Relaxed structures: Fd-3m NdPt2(110) on F-43m GaP(110)

1 cell of NdPt2(110) on 2 of GaP(110), with [1-10] along [001]; the film is strained by −0.7% and −0.7% in the plane and +1.0% along its normal. The learned potential PET-MAD placed the film on the substrate, for up to three pairs of terminations. DFT then relaxed up to 6 Å on each side of the interface, with the rest of the substrate held and the rest of the film rigid, and the same atoms of each slab alone.

The interface (20 Ga, 10 Nd, 20 P and 20 Pt atoms), relaxed in r2SCAN+rVV10:
70
Lattice="0 5.4344 0 -7.6854 0 0 0 0 46.08" pbc="T T F"
P -3.849 1.202 6.75
P -0.006 1.202 6.75
Ga -5.77 2.338 7.35
Ga -1.927 2.338 7.35
Ga -3.843 0.001 8.799
Ga -0.001 0.001 8.799
P -5.766 4.078 8.885
P -1.924 4.078 8.885
P -3.843 1.336 10.777
P -0.001 1.336 10.777
Ga -5.763 2.704 10.814
Ga -1.92 2.704 10.814
Ga -3.843 0 12.713
Ga 0 0 12.713
P -5.764 4.076 12.713
P -1.921 4.076 12.713
P -3.843 1.359 14.634
P 0 1.359 14.634
Ga -5.764 2.717 14.634
Ga -1.921 2.717 14.634
Ga -3.843 0 16.555
Ga 0 0 16.555
P -5.764 4.076 16.555
P -1.921 4.076 16.555
P -3.843 1.359 18.477
P 0 1.359 18.477
Ga -5.764 2.717 18.477
Ga -1.921 2.717 18.477
Ga -3.833 5.37 20.337
P -5.806 4.098 20.396
P -1.896 4.078 20.386
Ga -0.028 0.08 20.5
P -3.821 1.339 22.174
Ga -5.803 2.623 22.209
Ga -1.894 2.759 22.308
P -0.033 1.304 22.557
Ga -4.122 0.144 24.142
P -5.383 3.542 24.313
P -2.004 4.076 24.384
Ga -7.431 4.343 25.072
Nd -1.494 1.449 25.429
Pt -4.884 1.739 25.857
Nd -3.908 4.282 26.985
Pt -6.948 0.254 27.063
Pt -6.949 2.949 27.159
Pt -1.266 4.323 28.367
Pt -5.117 1.474 28.525
Nd -0.562 1.582 29.463
Pt -3.232 2.956 29.806
Nd -6.105 4.27 29.804
Pt -3.208 0.217 29.852
Pt -5.12 1.588 31.186
Pt -1.278 4.287 31.17
Pt -7.022 0.22 32.509
Nd -2.207 1.576 32.512
Pt -7.018 2.937 32.508
Nd -4.148 4.296 32.511
Pt -5.061 1.576 33.856
Pt -1.25 4.291 33.945
Pt -3.185 0.209 35.342
Nd -0.463 1.573 35.338
Pt -3.177 2.937 35.347
Nd -6.048 4.29 35.261
Pt -5.145 1.573 36.574
Pt -1.631 4.298 37.132
Pt -7.095 2.956 37.849
Pt -7.097 0.204 37.851
Nd -4.371 4.303 38.392
Nd -1.938 1.582 38.575
Pt -4.799 1.586 39.187

The strained slab of Fd-3m NdPt2(110) alone (10 Nd and 20 Pt atoms), relaxed in r2SCAN+rVV10:
30
Lattice="0 5.4344 0 -7.6854 0 0 0 0 26.88" pbc="T T F"
Pt -4.89 1.565 6.85
Nd -4.415 4.282 7.82
Nd -2.187 1.565 7.879
Pt -7.135 0.196 8.199
Pt -7.133 2.933 8.2
Pt -1.588 4.281 9.016
Pt -5.194 1.563 9.445
Pt -3.229 0.199 10.688
Pt -3.228 2.925 10.688
Nd -0.399 1.563 10.751
Nd -6.099 4.28 10.758
Pt -1.285 4.279 12.034
Pt -5.105 1.562 12.116
Pt -7.061 0.205 13.444
Nd -2.246 1.562 13.447
Pt -7.058 2.923 13.443
Nd -4.187 4.282 13.446
Pt -5.1 1.561 14.791
Pt -1.29 4.277 14.88
Nd -6.087 4.276 16.196
Pt -3.224 0.195 16.277
Nd -0.502 1.559 16.273
Pt -3.216 2.923 16.283
Pt -5.184 1.559 17.509
Pt -1.671 4.284 18.067
Pt -7.136 0.19 18.786
Pt -7.134 2.942 18.784
Nd -4.41 4.288 19.327
Nd -1.978 1.568 19.51
Pt -4.838 1.572 20.122

The interface (20 Ga, 10 Nd, 20 P and 20 Pt atoms), relaxed in r2SCAN+rVV10:
70
Lattice="0 5.4344 0 -7.6854 0 0 0 0 46.08" pbc="T T F"
P -3.849 1.202 7.096
P -0.006 1.202 7.096
Ga -5.77 2.338 7.696
Ga -1.927 2.338 7.696
Ga -3.843 0.001 9.146
Ga -0.001 0.001 9.146
P -5.766 4.078 9.232
P -1.924 4.078 9.232
P -3.843 1.336 11.123
P -0.001 1.336 11.123
Ga -5.763 2.704 11.16
Ga -1.92 2.704 11.16
Ga -3.843 0 13.059
Ga 0 0 13.059
P -5.764 4.076 13.059
P -1.921 4.076 13.059
P -3.843 1.359 14.98
P 0 1.359 14.98
Ga -5.764 2.717 14.98
Ga -1.921 2.717 14.98
Ga -3.843 0 16.902
Ga 0 0 16.902
P -5.764 4.076 16.902
P -1.921 4.076 16.902
P -3.843 1.359 18.823
P 0 1.359 18.823
Ga -5.764 2.717 18.823
Ga -1.921 2.717 18.823
P -5.758 4.086 20.729
P -1.933 4.052 20.746
Ga -3.832 5.433 20.744
Ga -0.014 5.415 20.748
Ga -5.848 2.693 22.601
P -0.006 1.293 22.683
P -3.879 1.35 22.708
Ga -1.898 2.687 22.667
Ga -3.85 5.106 24.351
P -5.818 3.834 24.641
P -1.615 4.102 24.552
Ga -7.428 0.329 24.891
Nd -3.351 2.391 26.213
Pt -6.413 2.335 26.325
Pt -2.641 5.141 26.493
Nd -5.488 5.099 27.556
Pt -0.566 0.978 27.696
Pt -0.747 3.722 27.813
Pt -6.441 2.475 29.059
Pt -2.711 5.314 29.079
Nd -1.915 2.508 30.125
Pt -4.639 3.867 30.441
Nd -7.521 5.207 30.398
Pt -4.642 1.126 30.485
Pt -6.534 2.489 31.77
Pt -2.693 5.208 31.768
Pt -0.769 3.851 33.15
Pt -0.773 1.134 33.151
Nd -3.643 2.49 33.153
Nd -5.585 5.21 33.152
Pt -6.516 2.49 34.557
Pt -2.711 5.207 34.558
Nd -1.821 2.49 35.878
Nd -7.415 5.207 35.881
Pt -4.619 1.129 36.004
Pt -4.61 3.847 36.004
Pt -6.241 2.492 37.689
Pt -3.012 5.212 37.715
Pt -0.778 1.134 38.361
Pt -0.78 3.852 38.36
Nd -3.447 2.497 38.919
Nd -5.813 5.211 38.927

The strained slab of Fd-3m NdPt2(110) alone (10 Nd and 20 Pt atoms), relaxed in r2SCAN+rVV10:
30
Lattice="0 5.4344 0 -7.6854 0 0 0 0 26.88" pbc="T T F"
Nd -3.179 2.405 7.117
Pt -2.686 5.121 7.435
Pt -6.035 2.404 7.591
Nd -5.397 5.121 8.6
Pt -0.69 1.045 8.717
Pt -0.697 3.753 8.715
Pt -6.558 2.405 10.15
Pt -2.658 5.12 10.08
Nd -1.927 2.403 11.159
Nd -7.522 5.12 11.424
Pt -4.652 1.034 11.474
Pt -4.652 3.771 11.476
Pt -6.558 2.401 12.797
Pt -2.717 5.12 12.795
Pt -0.797 1.046 14.177
Nd -3.667 2.402 14.18
Pt -0.793 3.763 14.177
Nd -5.608 5.122 14.179
Pt -6.539 2.402 15.584
Pt -2.735 5.119 15.585
Nd -1.845 2.402 16.905
Nd -7.439 5.119 16.908
Pt -4.642 1.041 17.031
Pt -4.633 3.758 17.031
Pt -6.264 2.404 18.716
Pt -3.035 5.124 18.742
Pt -0.801 1.046 19.388
Pt -0.804 3.763 19.387
Nd -3.47 2.409 19.946
Nd -5.836 5.122 19.954

The interface (20 Ga, 10 Nd, 20 P and 20 Pt atoms), relaxed in r2SCAN+rVV10:
70
Lattice="0 5.4344 0 -7.6854 0 0 0 0 46.08" pbc="T T F"
P -3.849 1.202 6.97
P -0.006 1.202 6.97
Ga -5.77 2.338 7.57
Ga -1.927 2.338 7.57
Ga -3.843 0.001 9.019
Ga -0.001 0.001 9.019
P -5.766 4.078 9.105
P -1.924 4.078 9.105
P -3.843 1.336 10.996
P -0.001 1.336 10.996
Ga -5.763 2.704 11.034
Ga -1.92 2.704 11.034
Ga -3.843 0 12.932
Ga 0 0 12.932
P -5.764 4.076 12.932
P -1.921 4.076 12.932
P -3.843 1.359 14.854
P 0 1.359 14.854
Ga -5.764 2.717 14.854
Ga -1.921 2.717 14.854
Ga -3.843 0 16.775
Ga 0 0 16.775
P -5.764 4.076 16.775
P -1.921 4.076 16.775
P -3.843 1.359 18.697
P 0 1.359 18.697
Ga -5.764 2.717 18.697
Ga -1.921 2.717 18.697
Ga -0.004 0.03 20.649
P -5.79 4.07 20.631
P -1.903 4.074 20.614
Ga -3.846 5.389 20.586
P -3.847 1.372 22.447
Ga -5.77 2.697 22.549
Ga -1.934 2.74 22.546
P -0.011 1.334 22.637
Ga -3.918 0.228 24.444
P -1.979 4.043 24.521
Ga -7.587 5.219 24.507
P -5.656 3.914 24.554
Nd -1.629 1.671 26.267
Pt -6.506 3.178 26.714
Pt -6.77 0.483 26.802
Nd -3.764 4.226 26.922
Pt -4.713 1.506 28.113
Pt -0.823 4.215 28.127
Pt -2.756 0.227 29.445
Nd -0.01 1.56 29.395
Pt -2.808 2.926 29.476
Nd -5.717 4.264 29.561
Pt -4.671 1.544 30.873
Pt -0.914 4.281 30.897
Pt -6.625 0.192 32.208
Nd -1.809 1.549 32.211
Pt -6.621 2.91 32.207
Nd -3.751 4.269 32.21
Pt -4.702 1.55 33.588
Pt -0.857 4.265 33.59
Pt -2.782 0.19 34.957
Pt -2.779 2.907 34.956
Nd -0.008 1.55 35.085
Nd -5.563 4.267 35.085
Pt -4.669 1.549 36.316
Pt -0.897 4.264 36.322
Pt -6.624 0.195 37.661
Pt -6.624 2.912 37.664
Nd -4 4.278 38.548
Nd -1.564 1.56 38.558
Pt -4.513 1.56 38.945
Pt -1.049 4.276 38.953

The strained slab of Fd-3m NdPt2(110) alone (10 Nd and 20 Pt atoms), relaxed in r2SCAN+rVV10:
30
Lattice="0 5.4344 0 -7.6854 0 0 0 0 25.6" pbc="T T F"
Nd -1.686 1.565 6.839
Nd -3.969 4.282 6.837
Pt -6.671 0.207 7.209
Pt -6.668 2.924 7.209
Pt -4.515 1.563 7.97
Pt -1.139 4.28 7.966
Pt -2.824 0.204 9.565
Pt -2.825 2.922 9.565
Nd -7.661 1.563 9.674
Nd -5.674 4.281 9.674
Pt -4.735 1.563 10.944
Pt -0.915 4.28 10.945
Pt -6.669 0.206 12.312
Nd -1.853 1.562 12.315
Pt -6.665 2.923 12.312
Nd -3.794 4.282 12.314
Pt -4.746 1.563 13.693
Pt -0.901 4.278 13.695
Pt -2.826 0.203 15.061
Pt -2.822 2.921 15.061
Nd -0.052 1.564 15.19
Nd -5.606 4.281 15.19
Pt -4.713 1.562 16.421
Pt -0.941 4.278 16.427
Pt -6.668 0.208 17.766
Pt -6.668 2.926 17.768
Nd -1.607 1.573 18.663
Nd -4.044 4.291 18.653
Pt -4.557 1.573 19.05
Pt -1.093 4.289 19.058
